Relaxed structures: P63/m Si3N4(11-20) on I-42d ZnGeAs2(101)

2 cells of Si3N4(11-20) on 2 of ZnGeAs2(101), with [0001] along [010]; the film is strained by −2.6% and −4.9% in the plane and +3.0% along its normal. The learned potential PET-MAD placed the film on the substrate, for up to three pairs of terminations. DFT then relaxed up to 6 Å on each side of the interface, with the rest of the substrate held and the rest of the film rigid, and the same atoms of each slab alone.

The interface (40 As, 20 Ge, 80 N, 60 Si and 20 Zn atoms), relaxed in r2SCAN+rVV10:
220
Lattice="5.655 0 0 0 12.5163 0 0 0 60.48" pbc="T T F"
As 1.782 1.781 7.14
Zn 0.07 0.329 7.657
Zn 0.447 3.404 8.369
As 1.59 5.558 8.505
As 4.089 11.472 8.594
Ge 2.817 0.983 9.195
As 1.464 9.242 9.607
Ge 0.309 7.188 9.703
As 4.263 2.873 9.865
Ge 2.864 4.763 10.446
Ge 5.639 11.012 10.459
As 1.414 0.39 11.126
As 4.168 6.7 11.176
Zn 2.746 8.642 11.674
Zn 0.025 2.287 11.753
As 1.433 4.185 12.363
As 4.24 10.441 12.377
Zn 0 6.064 13.001
Zn 2.828 12.322 13.001
As 4.241 1.691 13.634
As 1.414 7.95 13.634
Ge 2.828 3.574 14.262
Ge 0 9.832 14.262
As 4.238 5.458 14.892
As 1.41 11.716 14.892
Ge 0 1.083 15.523
Ge 2.828 7.342 15.523
As 1.414 2.966 16.151
As 4.241 9.224 16.151
Zn 0 4.851 16.784
Zn 2.828 11.109 16.784
As 4.245 0.477 17.415
As 1.417 6.735 17.415
Zn 2.828 2.361 18.046
Zn 0 8.619 18.046
As 4.241 4.247 18.679
As 1.414 10.505 18.679
Ge 2.828 6.129 19.307
Ge 0 12.387 19.307
As 1.41 1.754 19.937
As 4.238 8.013 19.937
Ge 0 3.638 20.568
Ge 2.828 9.897 20.568
As 1.414 5.521 21.195
As 4.241 11.779 21.195
Zn 2.828 1.148 21.829
Zn 0 7.406 21.829
As 4.245 3.032 22.46
As 1.417 9.29 22.46
Zn 2.828 4.916 23.09
Zn 0 11.174 23.09
As 1.414 0.543 23.724
As 4.241 6.801 23.724
Ge 0 2.426 24.352
Ge 2.828 8.684 24.352
As 1.41 4.309 24.982
As 4.238 10.568 24.982
Ge 0 6.194 25.613
Ge 2.828 12.452 25.613
As 4.241 1.818 26.24
As 1.414 8.076 26.24
Zn 2.899 3.83 26.856
Zn 0.055 10.015 26.877
As 4.433 5.563 27.551
As 1.543 11.835 27.622
Zn 2.946 7.402 27.982
Zn 0.001 1.127 28.128
As 1.267 3.136 28.601
As 4.303 9.314 28.71
Ge 2.859 11.025 29.621
As 1.459 7.008 29.935
Ge 2.781 2.056 30.148
As 4.577 0.39 30.248
Ge 0.598 4.762 30.335
As 3.786 4.519 30.423
Ge 5.427 8.566 30.752
Zn 3.431 7.029 31.418
As 1.251 10.466 31.445
Si 4.939 1.477 32.525
Si 2.148 1.585 32.478
N 0.675 2.433 32.54
Si 0.754 4.164 32.621
Si 3.613 4.133 32.711
N 3.582 2.431 32.85
N 2.159 4.595 33.474
N 5.028 4.662 33.478
N 2.135 0.415 33.723
Zn 2.261 10.001 33.692
N 4.985 0.383 33.787
As 3.405 7.567 33.813
Si 0.738 12.446 34.641
Si 3.554 -0.001 34.653
N 2.112 6.844 34.926
N 4.831 6.921 34.877
N 0.805 10.789 34.863
N 3.55 10.863 34.889
Si 2.126 5.156 35.115
Si 4.96 5.228 35.105
N 3.554 4.637 35.908
N 0.705 4.727 35.955
N 0.716 0.682 36.225
N 3.54 0.72 36.235
Si 2.088 7.767 36.382
Si 4.919 7.795 36.355
N 0.685 8.659 36.413
N 3.497 8.683 36.396
Si 0.711 10.342 36.492
Si 3.529 10.37 36.502
Si 2.122 1.082 37.146
Si 4.96 1.081 37.143
N 2.115 2.787 37.338
N 4.96 2.78 37.352
Si 0.707 3.725 37.398
Si 3.541 3.707 37.382
N 2.115 10.758 37.385
N 4.949 10.77 37.364
N 2.11 6.844 37.801
N 4.934 6.848 37.777
Si 0.691 6.397 38.617
Si 3.527 6.387 38.617
N 2.121 0.479 38.767
N 4.948 0.477 38.766
N 0.698 4.714 38.796
N 3.53 4.703 38.787
Si 2.116 11.301 39
Si 4.944 11.301 39
N 0.702 10.83 39.843
N 3.53 10.83 39.843
N 0.704 2.418 40.147
N 3.532 2.418 40.147
Si 2.118 1.493 40.16
Si 4.945 1.493 40.16
N 0.704 6.997 40.215
N 3.532 6.997 40.215
Si 0.702 4.097 40.392
Si 3.53 4.097 40.392
Si 2.119 7.37 41.107
Si 4.946 7.37 41.107
N 2.116 4.475 41.284
N 4.944 4.475 41.284
Si 0.703 9.973 41.341
Si 3.531 9.973 41.341
N 2.117 9.048 41.357
N 4.945 9.048 41.357
N 2.117 0.632 41.655
N 4.944 0.632 41.655
Si 0.703 0.165 42.5
Si 3.53 0.165 42.5
N 2.116 6.727 42.701
N 4.944 6.727 42.701
N 0.702 10.998 42.714
N 3.53 10.998 42.714
Si 2.116 5.043 42.913
Si 4.944 5.043 42.913
N 0.702 4.572 43.756
N 3.53 4.572 43.756
N 0.704 0.739 44.128
N 3.532 0.739 44.128
Si 2.118 7.752 44.074
Si 4.945 7.752 44.074
N 0.704 8.676 44.06
N 3.532 8.676 44.06
Si 0.702 10.355 44.306
Si 3.53 10.355 44.306
Si 2.119 1.111 45.021
Si 4.946 1.111 45.021
N 2.116 10.733 45.197
N 4.944 10.733 45.197
N 2.117 2.79 45.27
N 4.945 2.79 45.27
Si 0.703 3.715 45.255
Si 3.531 3.715 45.255
N 2.117 6.89 45.569
N 4.944 6.89 45.569
Si 0.703 6.423 46.413
Si 3.53 6.423 46.413
N 2.116 0.468 46.614
N 4.944 0.468 46.614
N 0.702 4.74 46.627
N 3.53 4.74 46.627
Si 2.118 11.289 46.835
Si 4.945 11.289 46.835
N 0.704 10.832 47.655
N 3.531 10.832 47.655
N 0.703 2.433 47.934
N 3.531 2.433 47.934
Si 2.117 1.519 47.956
Si 4.944 1.519 47.956
N 0.701 6.986 48.032
N 3.529 6.986 48.032
Si 0.702 4.109 48.228
Si 3.529 4.109 48.228
Si 2.115 7.383 48.955
Si 4.943 7.383 48.955
N 2.115 4.42 49.133
N 4.943 4.42 49.133
N 2.117 9.063 49.138
N 4.945 9.063 49.138
Si 0.704 9.974 49.202
Si 3.531 9.974 49.202
N 2.114 0.68 49.467
N 4.941 0.68 49.467
Si 0.7 0.074 50.221
Si 3.527 0.074 50.221
N 2.107 6.774 50.533
N 4.934 6.774 50.533
N 0.704 10.985 50.56
N 3.531 10.985 50.56
Si 2.112 5.123 50.732
Si 4.94 5.123 50.732
N 0.698 4.54 51.578
N 3.525 4.54 51.578
N 0.702 0.981 51.834
N 3.529 0.981 51.834
Si 2.116 1.649 52.382
Si 4.944 1.649 52.382
Si 0.698 4.094 53.247
Si 3.526 4.094 53.247
N 2.113 2.959 53.386
N 4.941 2.959 53.386

The interface (40 As, 20 Ge, 80 N, 60 Si and 20 Zn atoms), relaxed in r2SCAN+rVV10:
220
Lattice="5.655 0 0 0 12.5163 0 0 0 60.48" pbc="T T F"
As 1.782 1.781 7.239
Zn 0.07 0.329 7.756
Zn 0.447 3.404 8.468
As 1.59 5.558 8.604
As 4.089 11.472 8.693
Ge 2.817 0.983 9.294
As 1.464 9.242 9.706
Ge 0.309 7.188 9.802
As 4.263 2.873 9.964
Ge 2.864 4.763 10.545
Ge 5.639 11.012 10.558
As 1.414 0.39 11.225
As 4.168 6.7 11.275
Zn 2.746 8.642 11.774
Zn 0.025 2.287 11.852
As 1.433 4.185 12.462
As 4.24 10.441 12.476
Zn 0 6.064 13.1
Zn 2.828 12.322 13.1
As 4.241 1.691 13.734
As 1.414 7.95 13.734
Ge 2.828 3.574 14.361
Ge 0 9.832 14.361
As 4.238 5.458 14.992
As 1.41 11.716 14.992
Ge 0 1.083 15.622
Ge 2.828 7.342 15.622
As 1.414 2.966 16.25
As 4.241 9.224 16.25
Zn 0 4.851 16.883
Zn 2.828 11.109 16.883
As 4.245 0.477 17.514
As 1.417 6.735 17.514
Zn 2.828 2.361 18.145
Zn 0 8.619 18.145
As 4.241 4.247 18.779
As 1.414 10.505 18.779
Ge 2.828 6.129 19.406
Ge 0 12.387 19.406
As 1.41 1.754 20.037
As 4.238 8.013 20.037
Ge 0 3.638 20.667
Ge 2.828 9.897 20.667
As 1.414 5.521 21.295
As 4.241 11.779 21.295
Zn 2.828 1.148 21.928
Zn 0 7.406 21.928
As 4.245 3.032 22.559
As 1.417 9.29 22.559
Zn 2.828 4.916 23.19
Zn 0 11.174 23.19
As 1.414 0.543 23.823
As 4.241 6.801 23.823
Ge 0 2.426 24.451
Ge 2.828 8.684 24.451
As 1.41 4.309 25.082
As 4.238 10.568 25.082
Ge 0 6.194 25.712
Ge 2.828 12.452 25.712
As 4.241 1.818 26.34
As 1.414 8.076 26.34
Zn 2.893 3.74 26.923
Zn 0.027 9.978 26.937
As 1.417 11.864 27.586
As 4.248 5.641 27.663
Zn 5.527 1.095 28.284
Zn 2.796 7.57 28.355
As 1.308 3.057 28.698
As 4.306 9.4 28.799
Ge 0.223 5.125 29.453
Ge 2.789 11.168 29.456
Ge 3.094 2.385 30.068
As 1.276 7.144 30.34
As 4.31 0.404 30.357
As 4.051 4.441 30.939
Ge 5.328 9.033 30.995
As 1.46 10.676 31.411
Zn 2.407 5.919 32.097
Zn 3.327 9.416 32.487
N 4.452 3.782 32.664
N 1.661 4.021 32.723
Si 0.257 3.485 33.459
Si 3.014 3.474 33.55
N 0.223 1.716 33.782
N 3.026 1.712 33.805
As 4.078 6.91 33.821
N 0.187 9.901 34.299
N 3.034 9.962 34.32
Si 1.616 1.111 34.519
Si 4.455 1.136 34.508
Si 1.577 10.399 34.998
Si 4.471 10.411 35.029
N 0.145 4.033 35.133
N 2.98 4.034 35.203
N 1.613 12.169 35.312
N 4.445 12.187 35.298
Si 5.617 5.731 35.428
Si 3.005 5.758 35.483
N 1.476 6.165 36.216
N 1.586 1.945 36.302
N 4.422 1.95 36.296
Si 0.175 3.001 36.488
Si 3.002 2.979 36.522
N 4.35 5.848 36.601
N 1.583 10.037 36.776
N 4.405 10.07 36.795
Si 1.589 0.212 36.911
Si 4.419 0.21 36.906
Si 0.164 9.564 37.599
Si 2.991 9.558 37.599
N 0.175 0.051 37.843
N 3.004 0.056 37.842
Si 1.536 6.942 37.775
N 2.966 7.863 37.835
Si 4.375 6.924 37.904
N 0.123 7.875 37.854
N 0.173 3.622 38.107
N 2.991 3.608 38.128
Si 1.58 4.17 38.978
Si 4.41 4.175 38.97
N 1.57 5.869 39.161
N 4.398 5.858 39.246
N 0.174 10.18 39.213
N 2.999 10.178 39.212
Si 0.17 11.849 39.414
Si 2.998 11.849 39.414
N 1.584 12.32 40.257
N 4.411 12.32 40.257
N 1.586 3.637 40.629
N 4.413 3.637 40.629
N 1.586 8.216 40.561
N 4.413 8.216 40.561
Si 0.172 9.14 40.574
Si 2.999 9.14 40.574
Si 1.584 6.537 40.806
Si 4.411 6.537 40.806
Si 0.172 3.264 41.521
Si 3 3.264 41.521
N 0.171 6.159 41.697
N 2.998 6.159 41.697
Si 1.585 0.661 41.755
Si 4.412 0.661 41.755
N 0.171 1.586 41.771
N 2.999 1.586 41.771
N 0.171 10.002 42.069
N 2.998 10.002 42.069
Si 1.584 10.469 42.914
Si 4.412 10.469 42.914
N 0.171 3.907 43.115
N 2.998 3.907 43.115
N 1.583 12.152 43.127
N 4.411 12.152 43.127
Si 0.17 5.591 43.327
Si 2.998 5.591 43.327
N 1.584 6.062 44.17
N 4.411 6.062 44.17
N 1.586 1.958 44.474
N 4.413 1.958 44.474
Si 0.172 2.882 44.487
Si 2.999 2.882 44.487
N 1.586 9.895 44.542
N 4.413 9.895 44.542
Si 1.584 0.279 44.719
Si 4.411 0.279 44.719
Si 0.172 9.523 45.434
Si 3 9.523 45.434
N 0.171 12.417 45.61
N 2.998 12.417 45.61
Si 1.585 6.919 45.668
Si 4.412 6.919 45.668
N 0.171 7.844 45.684
N 2.999 7.844 45.684
N 0.171 3.744 45.982
N 2.998 3.744 45.982
Si 1.584 4.211 46.827
Si 4.412 4.211 46.827
N 1.583 5.894 47.04
N 4.411 5.894 47.04
N 0.171 10.165 47.028
N 2.998 10.165 47.028
Si 0.17 11.892 47.252
Si 2.997 11.892 47.252
N 1.583 12.442 48.104
N 4.411 12.442 48.104
Si 0.172 9.032 48.34
Si 3 9.032 48.34
N 1.582 3.616 48.442
N 4.41 3.616 48.442
N 1.586 8.126 48.435
N 4.413 8.126 48.435
Si 1.585 6.415 48.654
Si 4.412 6.415 48.654
Si 0.169 3.741 49.414
Si 2.996 3.741 49.414
N 0.171 5.845 49.415
N 2.998 5.845 49.415
Si 1.583 0.817 49.642
Si 4.41 0.817 49.642
N 0.169 1.788 49.897
N 2.996 1.788 49.897
N 0.172 9.938 49.869
N 3 9.938 49.869
Si 1.587 10.632 50.444
Si 4.414 10.632 50.444
N 1.581 12.179 50.884
N 4.408 12.179 50.884
N 0.164 4.015 51.098
N 2.992 4.015 51.098
Si 0.168 5.824 51.358
Si 2.996 5.824 51.358
Si 0.167 2.465 51.747
Si 2.995 2.465 51.747
N 1.582 6.497 51.793
N 4.409 6.497 51.793
N 1.581 1.845 52.438
N 4.409 1.845 52.438
Si 1.58 0.024 52.73
Si 4.407 0.024 52.73
N 0.166 11.953 53.259
N 2.993 11.953 53.259

The strained slab of P63/m Si3N4(11-20) alone (80 N and 60 Si atoms), relaxed in r2SCAN+rVV10:
140
Lattice="5.655 0 0 0 12.5163 0 0 0 33.6" pbc="T T F"
N 1.555 4.043 6.595
N 4.382 4.066 6.635
Si 0.145 3.488 7.153
Si 2.965 3.488 7.152
N 0.136 1.687 7.525
N 2.974 1.687 7.525
Si 1.555 1.047 8.145
N 0.154 9.655 8.119
N 2.953 9.656 8.118
Si 4.383 1.11 8.275
Si 4.381 10.295 8.494
Si 1.554 10.273 8.674
N 4.382 12.061 8.881
N 0.161 3.932 9.028
N 2.95 3.932 9.028
N 1.555 12.088 8.952
Si 0.144 5.46 9.503
Si 2.967 5.46 9.504
N 4.383 1.832 10.03
N 1.555 1.831 10.105
N 1.555 6.179 10.077
N 4.383 6.159 10.085
Si 0.126 2.796 10.285
Si 2.986 2.796 10.285
N 1.556 10.089 10.54
Si 1.555 0.077 10.578
N 4.383 10.252 10.618
Si 4.382 12.129 10.571
Si 0.156 9.651 11.352
Si 2.956 9.651 11.352
N 0.137 12.454 11.532
N 2.973 12.454 11.532
Si 1.556 7.049 11.621
Si 4.383 7.027 11.632
N 0.13 7.942 11.581
N 2.982 7.942 11.581
N 0.139 3.638 11.85
N 2.973 3.638 11.85
Si 1.556 4.171 12.706
Si 4.383 4.167 12.711
N 1.555 5.893 12.907
N 4.383 5.884 12.917
N 0.15 10.195 12.982
N 2.962 10.195 12.982
Si 0.141 11.869 13.148
Si 2.969 11.869 13.148
N 1.554 12.34 13.991
N 4.382 12.34 13.991
N 1.557 8.236 14.296
N 4.384 8.236 14.296
Si 0.143 9.161 14.309
Si 2.97 9.161 14.309
N 1.556 3.657 14.363
N 4.384 3.657 14.363
Si 1.555 6.557 14.541
Si 4.382 6.557 14.541
Si 0.143 3.284 15.256
Si 2.971 3.284 15.256
N 0.141 6.179 15.432
N 2.969 6.179 15.432
Si 1.555 0.681 15.49
Si 4.383 0.681 15.49
N 0.142 1.606 15.505
N 2.969 1.606 15.505
N 0.141 10.022 15.803
N 2.969 10.022 15.803
Si 1.555 10.489 16.648
Si 4.383 10.489 16.648
N 0.141 3.927 16.849
N 2.969 3.927 16.849
N 1.554 12.172 16.862
N 4.382 12.172 16.862
Si 0.141 5.611 17.061
Si 2.969 5.611 17.061
N 1.554 6.082 17.904
N 4.382 6.082 17.904
N 1.557 1.978 18.209
N 4.384 1.978 18.209
Si 0.143 2.902 18.222
Si 2.97 2.902 18.222
N 1.556 9.915 18.276
N 4.384 9.915 18.276
Si 1.555 0.299 18.454
Si 4.382 0.299 18.454
Si 0.143 9.543 19.169
Si 2.971 9.543 19.169
N 0.141 12.437 19.345
N 2.969 12.437 19.345
Si 1.555 6.939 19.403
Si 4.383 6.939 19.403
N 0.142 7.864 19.419
N 2.969 7.864 19.419
N 0.141 3.764 19.717
N 2.969 3.764 19.717
Si 1.555 4.231 20.561
Si 4.383 4.231 20.561
N 1.554 5.914 20.775
N 4.382 5.914 20.775
N 0.141 10.185 20.762
N 2.969 10.185 20.762
Si 0.14 11.912 20.986
Si 2.968 11.912 20.986
N 1.554 12.462 21.839
N 4.381 12.462 21.839
Si 0.143 9.052 22.075
Si 2.971 9.052 22.075
N 1.553 3.637 22.176
N 4.381 3.637 22.176
N 1.556 8.146 22.169
N 4.384 8.146 22.169
Si 1.555 6.435 22.388
Si 4.383 6.435 22.388
Si 0.139 3.761 23.148
Si 2.967 3.761 23.148
N 0.142 5.865 23.15
N 2.969 5.865 23.15
Si 1.553 0.837 23.376
Si 4.381 0.837 23.376
N 0.139 1.808 23.631
N 2.967 1.808 23.631
N 0.143 9.958 23.604
N 2.97 9.958 23.604
Si 1.557 10.652 24.178
Si 4.385 10.652 24.178
N 1.551 12.199 24.619
N 4.379 12.199 24.619
N 0.135 4.035 24.833
N 2.962 4.035 24.833
Si 0.139 5.843 25.093
Si 2.967 5.843 25.093
Si 0.138 2.485 25.481
Si 2.966 2.485 25.481
N 1.552 6.517 25.527
N 4.38 6.517 25.527
N 1.552 1.865 26.172
N 4.379 1.865 26.172
Si 1.551 0.044 26.465
Si 4.378 0.044 26.465
N 0.137 11.973 26.994
N 2.964 11.973 26.994
